Relaxed structures from a DFT study of the etch step *IrO + *O → IrO2(g) (the Ir is an adatom, and takes O from the terrace) on Ir(111) with 8.8 O per nm² on its terrace

They can include metastable forms and reference structures, such as a clean host or a free molecule. Learned potentials proposed many of the starting structures, and made any amorphous part.

A slab (Ir65O10), relaxed in r2SCAN+rVV10 with the first 32 atoms held:
75
Lattice="10.8437 0 0 -5.4218 9.3909 0 0 0 22.5" pbc="T T F"
Ir 0 1.565 6
Ir 2.711 1.565 6
Ir 5.422 1.565 6
Ir 8.133 1.565 6
Ir -1.355 3.913 6
Ir 1.355 3.913 6
Ir 4.066 3.913 6
Ir 6.777 3.913 6
Ir -2.711 6.261 6
Ir 0 6.261 6
Ir 2.711 6.261 6
Ir 5.422 6.261 6
Ir -4.066 8.608 6
Ir -1.355 8.608 6
Ir 1.355 8.608 6
Ir 4.066 8.608 6
Ir 1.355 0.783 8.213
Ir 4.066 0.783 8.213
Ir 6.777 0.783 8.213
Ir 9.488 0.783 8.213
Ir 0 3.13 8.213
Ir 2.711 3.13 8.213
Ir 5.422 3.13 8.213
Ir 8.133 3.13 8.213
Ir -1.356 5.478 8.213
Ir 1.355 5.478 8.213
Ir 4.066 5.478 8.213
Ir 6.777 5.478 8.213
Ir -2.711 7.826 8.213
Ir 0 7.826 8.213
Ir 2.711 7.826 8.213
Ir 5.422 7.826 8.213
Ir 5.425 0 10.349
Ir 8.12 0.007 10.423
Ir -1.356 2.354 10.419
Ir 1.358 2.352 10.424
Ir 4.059 2.354 10.417
Ir 6.774 2.352 10.43
Ir -0.007 4.707 10.421
Ir 2.708 4.707 10.376
Ir 5.426 4.695 10.418
Ir 8.131 4.695 10.358
Ir -4.062 7.044 10.422
Ir -1.373 7.05 10.413
Ir 1.359 7.031 10.434
Ir 4.073 7.041 10.382
Ir -2.7 9.382 10.378
Ir 5.413 9.384 10.369
Ir 2.699 1.592 12.648
Ir 1.309 3.893 12.593
Ir 4.09 3.882 12.607
Ir 0.051 6.243 12.639
Ir 5.378 6.316 12.64
Ir 4.064 8.535 12.624
Ir -4.05 8.607 12.598
Ir 0.052 1.588 12.672
Ir 5.374 1.62 12.684
Ir 8.148 1.574 12.681
Ir -1.318 3.908 12.68
Ir 6.712 3.948 12.698
Ir -2.749 6.327 12.7
Ir 2.727 6.264 12.679
Ir -1.398 8.577 12.712
Ir 1.334 8.552 12.655
O 1.367 0.741 13.933
O 9.531 0.736 13.879
O 4.034 0.817 13.942
O 6.759 0.767 13.868
O 8.121 3.159 13.915
O -1.332 5.495 13.904
O 6.699 5.531 13.948
O 0.022 7.771 13.948
O 4.073 7.048 14.03
Ir 2.686 4.431 14.536
O 2.632 4.291 16.215

A slab (Ir65O10), relaxed in r2SCAN+rVV10 with the first 32 atoms held:
75
Lattice="10.8437 0 0 -5.4218 9.3909 0 0 0 22.5" pbc="T T F"
Ir 0 1.565 6
Ir 2.711 1.565 6
Ir 5.422 1.565 6
Ir 8.133 1.565 6
Ir -1.355 3.913 6
Ir 1.355 3.913 6
Ir 4.066 3.913 6
Ir 6.777 3.913 6
Ir -2.711 6.261 6
Ir 0 6.261 6
Ir 2.711 6.261 6
Ir 5.422 6.261 6
Ir -4.066 8.608 6
Ir -1.355 8.608 6
Ir 1.355 8.608 6
Ir 4.066 8.608 6
Ir 1.355 0.783 8.213
Ir 4.066 0.783 8.213
Ir 6.777 0.783 8.213
Ir 9.488 0.783 8.213
Ir 0 3.13 8.213
Ir 2.711 3.13 8.213
Ir 5.422 3.13 8.213
Ir 8.133 3.13 8.213
Ir -1.356 5.478 8.213
Ir 1.355 5.478 8.213
Ir 4.066 5.478 8.213
Ir 6.777 5.478 8.213
Ir -2.711 7.826 8.213
Ir 0 7.826 8.213
Ir 2.711 7.826 8.213
Ir 5.422 7.826 8.213
Ir 5.407 0.011 10.401
Ir 4.053 2.346 10.401
Ir 9.483 2.35 10.398
Ir 1.338 2.359 10.398
Ir 6.793 2.357 10.413
Ir 0.008 4.715 10.388
Ir 2.723 4.695 10.415
Ir 5.415 4.708 10.396
Ir 8.114 4.696 10.408
Ir -4.064 7.044 10.434
Ir -1.37 7.032 10.384
Ir 1.36 7.026 10.421
Ir 4.075 7.042 10.377
Ir -2.7 9.388 10.375
Ir 2.699 9.376 10.409
Ir 5.422 9.371 10.4
Ir 2.702 1.569 12.581
Ir 5.304 1.578 12.634
Ir 8.197 1.639 12.639
Ir -1.335 3.871 12.603
Ir 1.292 3.895 12.578
Ir 1.345 8.52 12.621
Ir 4.056 8.564 12.647
Ir 0.011 1.636 12.669
Ir 4.041 3.9 12.672
Ir 6.789 3.864 12.687
Ir -2.712 6.229 12.743
Ir 0.038 6.24 12.658
Ir 2.731 6.273 12.666
Ir 5.356 6.329 12.656
Ir -4.105 8.647 12.657
Ir -1.332 8.672 12.689
O 6.782 0.787 13.775
O 9.497 0.776 13.921
O 1.381 0.864 13.929
O -1.293 5.359 13.929
O 6.682 5.463 13.913
O -2.723 7.88 13.904
O 5.397 3.1 13.952
O 0.034 7.8 13.959
O 4.054 7.068 14.057
Ir 2.466 4.542 14.57
O 2.305 4.49 16.243

A slab (Ir65O10), relaxed in r2SCAN+rVV10 with the first 32 atoms held:
75
Lattice="10.8437 0 0 -5.4218 9.3909 0 0 0 22.5" pbc="T T F"
Ir 0 1.565 6
Ir 2.711 1.565 6
Ir 5.422 1.565 6
Ir 8.133 1.565 6
Ir -1.355 3.913 6
Ir 1.355 3.913 6
Ir 4.066 3.913 6
Ir 6.777 3.913 6
Ir -2.711 6.261 6
Ir 0 6.261 6
Ir 2.711 6.261 6
Ir 5.422 6.261 6
Ir -4.066 8.608 6
Ir -1.355 8.608 6
Ir 1.355 8.608 6
Ir 4.066 8.608 6
Ir 1.355 0.783 8.213
Ir 4.066 0.783 8.213
Ir 6.777 0.783 8.213
Ir 9.488 0.783 8.213
Ir 0 3.13 8.213
Ir 2.711 3.13 8.213
Ir 5.422 3.13 8.213
Ir 8.133 3.13 8.213
Ir -1.356 5.478 8.213
Ir 1.355 5.478 8.213
Ir 4.066 5.478 8.213
Ir 6.777 5.478 8.213
Ir -2.711 7.826 8.213
Ir 0 7.826 8.213
Ir 2.711 7.826 8.213
Ir 5.422 7.826 8.213
Ir 8.146 0.012 10.396
Ir 1.359 2.35 10.423
Ir 6.772 2.349 10.425
Ir -1.354 2.355 10.42
Ir 4.059 2.353 10.414
Ir -0.002 4.685 10.394
Ir 2.71 4.721 10.383
Ir 5.419 4.704 10.414
Ir 8.132 4.694 10.356
Ir 1.342 7.039 10.404
Ir 4.075 7.037 10.424
Ir -4.051 7.052 10.409
Ir -1.371 7.057 10.398
Ir -2.726 9.384 10.383
Ir 0.017 9.379 10.388
Ir 5.409 9.384 10.383
Ir 2.724 1.586 12.639
Ir 1.33 3.903 12.595
Ir 4.101 3.898 12.606
Ir 2.683 6.219 12.64
Ir 5.414 6.215 12.638
Ir -0.011 6.269 12.562
Ir 1.304 8.502 12.644
Ir -1.339 8.59 12.614
Ir 0.046 1.637 12.676
Ir 5.355 1.6 12.65
Ir 8.147 1.581 12.688
Ir 6.736 3.921 12.674
Ir -1.283 3.954 12.698
Ir -2.656 6.335 12.716
Ir -4.003 8.579 12.684
Ir 4.076 8.595 12.742
O 6.718 0.748 13.841
O 4.055 0.745 13.932
O 1.39 0.821 13.926
O 9.533 0.839 13.917
O 8.123 3.176 13.908
O 6.774 5.482 13.925
O 5.458 7.753 13.923
O -1.246 5.54 13.972
O 2.639 7.74 13.956
Ir 2.714 4.443 14.544
O 2.716 4.35 16.225

A slab (Ir64O8), relaxed in r2SCAN+rVV10 with the first 32 atoms held:
72
Lattice="10.8437 0 0 -5.4218 9.3909 0 0 0 22.5" pbc="T T F"
Ir 0 1.565 6
Ir 2.711 1.565 6
Ir 5.422 1.565 6
Ir 8.133 1.565 6
Ir -1.355 3.913 6
Ir 1.355 3.913 6
Ir 4.066 3.913 6
Ir 6.777 3.913 6
Ir -2.711 6.261 6
Ir 0 6.261 6
Ir 2.711 6.261 6
Ir 5.422 6.261 6
Ir -4.066 8.608 6
Ir -1.355 8.608 6
Ir 1.355 8.608 6
Ir 4.066 8.608 6
Ir 1.355 0.783 8.213
Ir 4.066 0.783 8.213
Ir 6.777 0.783 8.213
Ir 9.488 0.783 8.213
Ir 0 3.13 8.213
Ir 2.711 3.13 8.213
Ir 5.422 3.13 8.213
Ir 8.133 3.13 8.213
Ir -1.356 5.478 8.213
Ir 1.355 5.478 8.213
Ir 4.066 5.478 8.213
Ir 6.777 5.478 8.213
Ir -2.711 7.826 8.213
Ir 0 7.826 8.213
Ir 2.711 7.826 8.213
Ir 5.422 7.826 8.213
Ir 0.001 0.001 10.359
Ir 8.145 0.006 10.411
Ir 1.352 2.338 10.411
Ir 4.064 2.334 10.409
Ir 6.77 2.349 10.418
Ir -1.358 2.354 10.425
Ir -2.71 4.698 10.359
Ir -0.017 4.686 10.391
Ir 2.709 4.695 10.359
Ir 5.434 4.706 10.414
Ir -4.051 7.052 10.418
Ir -1.371 7.056 10.411
Ir 1.341 7.054 10.392
Ir 4.078 7.053 10.404
Ir -2.727 9.377 10.396
Ir -0.003 9.385 10.358
Ir 4.027 3.947 12.549
Ir 2.658 6.241 12.541
Ir 1.398 3.944 12.553
Ir 0.06 6.299 12.601
Ir 1.344 8.511 12.617
Ir -1.35 8.596 12.62
Ir 0.054 1.642 12.682
Ir 2.722 1.643 12.677
Ir 5.37 1.602 12.668
Ir 8.129 1.57 12.677
Ir 6.715 3.921 12.671
Ir -1.268 3.951 12.688
Ir 5.339 6.234 12.658
Ir -2.661 6.344 12.699
Ir 4.043 8.545 12.675
Ir -4.03 8.587 12.703
O 4.059 0.75 13.924
O 6.739 0.689 13.862
O 1.385 0.831 13.936
O 9.508 0.775 13.871
O 8.124 3.173 13.894
O -1.231 5.544 13.941
O 6.75 5.495 13.895
O 5.381 7.774 13.941

A slab (Ir64O8), relaxed in r2SCAN+rVV10 with the first 32 atoms held:
72
Lattice="10.8437 0 0 -5.4218 9.3909 0 0 0 22.5" pbc="T T F"
Ir 0 1.565 6
Ir 2.711 1.565 6
Ir 5.422 1.565 6
Ir 8.133 1.565 6
Ir -1.355 3.913 6
Ir 1.355 3.913 6
Ir 4.066 3.913 6
Ir 6.777 3.913 6
Ir -2.711 6.261 6
Ir 0 6.261 6
Ir 2.711 6.261 6
Ir 5.422 6.261 6
Ir -4.066 8.608 6
Ir -1.355 8.608 6
Ir 1.355 8.608 6
Ir 4.066 8.608 6
Ir 1.355 0.783 8.213
Ir 4.066 0.783 8.213
Ir 6.777 0.783 8.213
Ir 9.488 0.783 8.213
Ir 0 3.13 8.213
Ir 2.711 3.13 8.213
Ir 5.422 3.13 8.213
Ir 8.133 3.13 8.213
Ir -1.356 5.478 8.213
Ir 1.355 5.478 8.213
Ir 4.066 5.478 8.213
Ir 6.777 5.478 8.213
Ir -2.711 7.826 8.213
Ir 0 7.826 8.213
Ir 2.711 7.826 8.213
Ir 5.422 7.826 8.213
Ir 2.717 0.021 10.386
Ir 8.138 0.019 10.394
Ir 6.772 2.348 10.362
Ir 9.486 2.33 10.404
Ir 1.352 2.369 10.394
Ir 4.061 2.352 10.425
Ir -2.712 4.714 10.383
Ir -0.002 4.677 10.402
Ir 2.712 4.712 10.386
Ir 5.428 4.676 10.406
Ir -1.332 7.035 10.38
Ir 4.059 7.042 10.387
Ir 1.371 7.06 10.413
Ir 6.761 7.055 10.399
Ir -0.004 9.377 10.409
Ir 5.42 9.377 10.408
Ir 5.388 1.548 12.603
Ir -0.029 1.559 12.597
Ir -1.372 3.922 12.582
Ir 6.81 3.933 12.605
Ir -0.032 6.232 12.582
Ir 5.476 6.226 12.595
Ir -2.688 6.272 12.571
Ir -1.344 8.567 12.601
Ir 4.084 8.632 12.618
Ir 2.753 1.514 12.663
Ir 8.185 1.58 12.702
Ir 1.263 3.909 12.674
Ir 4.196 3.869 12.68
Ir -4.147 8.53 12.682
Ir 1.283 8.611 12.681
Ir 2.721 6.239 12.77
O 1.308 0.773 13.895
O 6.708 0.831 13.921
O 2.721 3.125 13.869
O 8.145 3.221 13.945
O 4.21 5.457 13.944
O -2.673 7.776 13.927
O 2.751 7.918 13.917
O 1.206 5.482 13.968

A slab (Ir64O8), relaxed in r2SCAN+rVV10 with the first 32 atoms held:
72
Lattice="10.8437 0 0 -5.4218 9.3909 0 0 0 22.5" pbc="T T F"
Ir 0 1.565 6
Ir 2.711 1.565 6
Ir 5.422 1.565 6
Ir 8.133 1.565 6
Ir -1.355 3.913 6
Ir 1.355 3.913 6
Ir 4.066 3.913 6
Ir 6.777 3.913 6
Ir -2.711 6.261 6
Ir 0 6.261 6
Ir 2.711 6.261 6
Ir 5.422 6.261 6
Ir -4.066 8.608 6
Ir -1.355 8.608 6
Ir 1.355 8.608 6
Ir 4.066 8.608 6
Ir 1.355 0.783 8.213
Ir 4.066 0.783 8.213
Ir 6.777 0.783 8.213
Ir 9.488 0.783 8.213
Ir 0 3.13 8.213
Ir 2.711 3.13 8.213
Ir 5.422 3.13 8.213
Ir 8.133 3.13 8.213
Ir -1.356 5.478 8.213
Ir 1.355 5.478 8.213
Ir 4.066 5.478 8.213
Ir 6.777 5.478 8.213
Ir -2.711 7.826 8.213
Ir 0 7.826 8.213
Ir 2.711 7.826 8.213
Ir 5.422 7.826 8.213
Ir 0.007 4.696 10.35
Ir 10.836 0.004 10.352
Ir -1.341 2.348 10.415
Ir 4.05 2.351 10.414
Ir 6.773 2.35 10.396
Ir -2.696 4.689 10.383
Ir 2.702 4.701 10.351
Ir 5.411 4.708 10.414
Ir 1.359 7.036 10.35
Ir -4.061 7.052 10.379
Ir -2.716 9.382 10.379
Ir 0.013 9.381 10.383
Ir 2.718 9.378 10.415
Ir 1.354 2.361 10.456
Ir -1.338 7.033 10.455
Ir 4.055 7.038 10.457
Ir 5.48 1.587 12.616
Ir 8.047 1.615 12.621
Ir -1.311 3.937 12.56
Ir 4.023 3.938 12.559
Ir 6.788 3.852 12.616
Ir -2.71 6.284 12.605
Ir -1.375 8.596 12.605
Ir 1.357 8.558 12.56
Ir -0.021 1.6 12.68
Ir 2.733 1.581 12.651
Ir 1.358 3.884 12.748
Ir 5.419 6.233 12.651
Ir 2.738 6.274 12.748
Ir -4.036 8.59 12.725
Ir 4.026 8.61 12.68
Ir -0.112 6.325 12.807
O 1.367 0.822 13.938
O 4.161 0.778 13.898
O 9.368 0.853 13.907
O 6.83 5.399 13.899
O 5.393 7.796 13.937
O -0.077 4.662 13.987
O 2.79 4.65 13.992
O 1.346 7.126 13.987

A slab (Ir65O10), relaxed in r2SCAN+rVV10 with the first 32 atoms held:
75
Lattice="10.8437 0 0 -5.4218 9.3909 0 0 0 22.5" pbc="T T F"
Ir 0 1.565 6
Ir 2.711 1.565 6
Ir 5.422 1.565 6
Ir 8.133 1.565 6
Ir -1.355 3.913 6
Ir 1.355 3.913 6
Ir 4.066 3.913 6
Ir 6.777 3.913 6
Ir -2.711 6.261 6
Ir 0 6.261 6
Ir 2.711 6.261 6
Ir 5.422 6.261 6
Ir -4.066 8.608 6
Ir -1.355 8.608 6
Ir 1.355 8.608 6
Ir 4.066 8.608 6
Ir 1.355 0.783 8.213
Ir 4.066 0.783 8.213
Ir 6.777 0.783 8.213
Ir 9.488 0.783 8.213
Ir 0 3.13 8.213
Ir 2.711 3.13 8.213
Ir 5.422 3.13 8.213
Ir 8.133 3.13 8.213
Ir -1.356 5.478 8.213
Ir 1.355 5.478 8.213
Ir 4.066 5.478 8.213
Ir 6.777 5.478 8.213
Ir -2.711 7.826 8.213
Ir 0 7.826 8.213
Ir 2.711 7.826 8.213
Ir 5.422 7.826 8.213
Ir 8.15 0.011 10.408
Ir -1.354 2.346 10.403
Ir 4.067 2.348 10.411
Ir 1.371 2.354 10.408
Ir 6.758 2.358 10.413
Ir -2.709 4.694 10.356
Ir -0.003 4.673 10.409
Ir 2.712 4.714 10.399
Ir 5.436 4.702 10.415
Ir 1.359 7.035 10.412
Ir 4.082 7.031 10.396
Ir -4.053 7.05 10.41
Ir -1.367 7.057 10.398
Ir -2.726 9.38 10.379
Ir 0.02 9.379 10.392
Ir 5.405 9.384 10.386
Ir -0.012 1.591 12.598
Ir 2.71 1.588 12.64
Ir 8.237 1.575 12.641
Ir 1.334 3.902 12.629
Ir 4.065 3.909 12.586
Ir 5.412 6.226 12.64
Ir -0.012 6.273 12.568
Ir 1.314 8.508 12.631
Ir -1.351 8.597 12.614
Ir 5.351 1.614 12.653
Ir -1.307 3.897 12.687
Ir 6.742 3.893 12.694
Ir 2.679 6.212 12.667
Ir -2.675 6.333 12.717
Ir -4.028 8.607 12.678
Ir 4.04 8.654 12.661
O 6.779 0.776 13.792
O 4.048 0.743 13.94
O 1.305 0.861 13.912
O 8.146 3.11 13.942
O -1.253 5.499 13.938
O 6.777 5.485 13.931
O 2.676 7.807 13.937
O 5.401 7.822 13.892
O 1.376 3.922 14.676
Ir 3.013 4.695 14.742
O 4.09 5.192 15.94

A slab (Ir65O10), relaxed in r2SCAN+rVV10 with the first 32 atoms held:
75
Lattice="10.8437 0 0 -5.4218 9.3909 0 0 0 22.5" pbc="T T F"
Ir 0 1.565 6
Ir 2.711 1.565 6
Ir 5.422 1.565 6
Ir 8.133 1.565 6
Ir -1.355 3.913 6
Ir 1.355 3.913 6
Ir 4.066 3.913 6
Ir 6.777 3.913 6
Ir -2.711 6.261 6
Ir 0 6.261 6
Ir 2.711 6.261 6
Ir 5.422 6.261 6
Ir -4.066 8.608 6
Ir -1.355 8.608 6
Ir 1.355 8.608 6
Ir 4.066 8.608 6
Ir 1.355 0.783 8.213
Ir 4.066 0.783 8.213
Ir 6.777 0.783 8.213
Ir 9.488 0.783 8.213
Ir 0 3.13 8.213
Ir 2.711 3.13 8.213
Ir 5.422 3.13 8.213
Ir 8.133 3.13 8.213
Ir -1.356 5.478 8.213
Ir 1.355 5.478 8.213
Ir 4.066 5.478 8.213
Ir 6.777 5.478 8.213
Ir -2.711 7.826 8.213
Ir 0 7.826 8.213
Ir 2.711 7.826 8.213
Ir 5.422 7.826 8.213
Ir 8.134 0.004 10.412
Ir 1.352 2.342 10.439
Ir 6.773 2.334 10.401
Ir -1.339 2.359 10.402
Ir 4.049 2.363 10.401
Ir -2.709 4.716 10.386
Ir -0.007 4.697 10.436
Ir 2.705 4.694 10.378
Ir 5.428 4.705 10.39
Ir -4.058 7.04 10.409
Ir 1.36 7.023 10.405
Ir -1.351 7.057 10.382
Ir 4.062 7.057 10.389
Ir -5.403 9.386 10.385
Ir -2.709 9.381 10.399
Ir -0.004 9.387 10.381
Ir 8.011 1.512 12.648
Ir 2.756 1.64 12.647
Ir 5.417 1.595 12.576
Ir 1.335 3.891 12.637
Ir 4.101 3.925 12.59
Ir 6.707 3.938 12.593
Ir 2.707 6.245 12.594
Ir 5.425 6.184 12.598
Ir 1.396 8.59 12.591
Ir -0.03 1.614 12.659
Ir -1.343 3.879 12.651
Ir -2.736 6.22 12.688
Ir 0.075 6.249 12.655
Ir 3.99 8.547 12.664
Ir -4.065 8.595 12.76
Ir -1.318 8.618 12.807
O 9.426 0.784 13.892
O 1.361 0.89 13.907
O 8.028 3.128 13.879
O -1.308 5.438 13.906
O 5.33 7.706 13.906
O 4.145 0.934 13.968
O -2.721 7.75 13.986
O 0.169 7.828 13.961
O 1.47 4.003 14.662
Ir 3.063 4.873 14.698
O 4.101 5.425 15.912

A slab (Ir65O10), relaxed in r2SCAN+rVV10 with the first 32 atoms held:
75
Lattice="10.8437 0 0 -5.4218 9.3909 0 0 0 22.5" pbc="T T F"
Ir 0 1.565 6
Ir 2.711 1.565 6
Ir 5.422 1.565 6
Ir 8.133 1.565 6
Ir -1.355 3.913 6
Ir 1.355 3.913 6
Ir 4.066 3.913 6
Ir 6.777 3.913 6
Ir -2.711 6.261 6
Ir 0 6.261 6
Ir 2.711 6.261 6
Ir 5.422 6.261 6
Ir -4.066 8.608 6
Ir -1.355 8.608 6
Ir 1.355 8.608 6
Ir 4.066 8.608 6
Ir 1.355 0.783 8.213
Ir 4.066 0.783 8.213
Ir 6.777 0.783 8.213
Ir 9.488 0.783 8.213
Ir 0 3.13 8.213
Ir 2.711 3.13 8.213
Ir 5.422 3.13 8.213
Ir 8.133 3.13 8.213
Ir -1.356 5.478 8.213
Ir 1.355 5.478 8.213
Ir 4.066 5.478 8.213
Ir 6.777 5.478 8.213
Ir -2.711 7.826 8.213
Ir 0 7.826 8.213
Ir 2.711 7.826 8.213
Ir 5.422 7.826 8.213
Ir 8.137 0.001 10.425
Ir 6.772 2.331 10.405
Ir 1.355 2.353 10.413
Ir 4.08 2.359 10.403
Ir 9.478 2.36 10.406
Ir -2.71 4.713 10.386
Ir -0.004 4.697 10.428
Ir 2.711 4.698 10.376
Ir 5.432 4.704 10.392
Ir -4.055 7.027 10.385
Ir 1.361 7.04 10.426
Ir -1.35 7.058 10.38
Ir 4.062 7.056 10.385
Ir -5.395 9.384 10.385
Ir -2.712 9.381 10.402
Ir -0.01 9.385 10.385
Ir 0.096 1.566 12.61
Ir 2.668 1.603 12.585
Ir -1.324 3.895 12.646
Ir 1.341 3.856 12.631
Ir 4.099 3.934 12.59
Ir 6.696 3.982 12.623
Ir 0.055 6.223 12.648
Ir 2.703 6.241 12.593
Ir 5.425 6.204 12.598
Ir 5.368 1.636 12.677
Ir 8.121 1.585 12.685
Ir -2.748 6.233 12.69
Ir 1.414 8.549 12.669
Ir 4.048 8.532 12.654
Ir -4.08 8.624 12.686
Ir -1.36 8.615 12.79
O 6.747 0.763 13.889
O 9.593 0.803 13.864
O 8.06 3.203 13.882
O -1.297 5.441 13.913
O 5.387 7.731 13.916
O 0.096 7.767 13.946
O 3.964 0.933 13.955
O -2.782 7.799 13.968
O 1.448 3.997 14.672
Ir 3.036 4.866 14.698
O 4.078 5.439 15.899
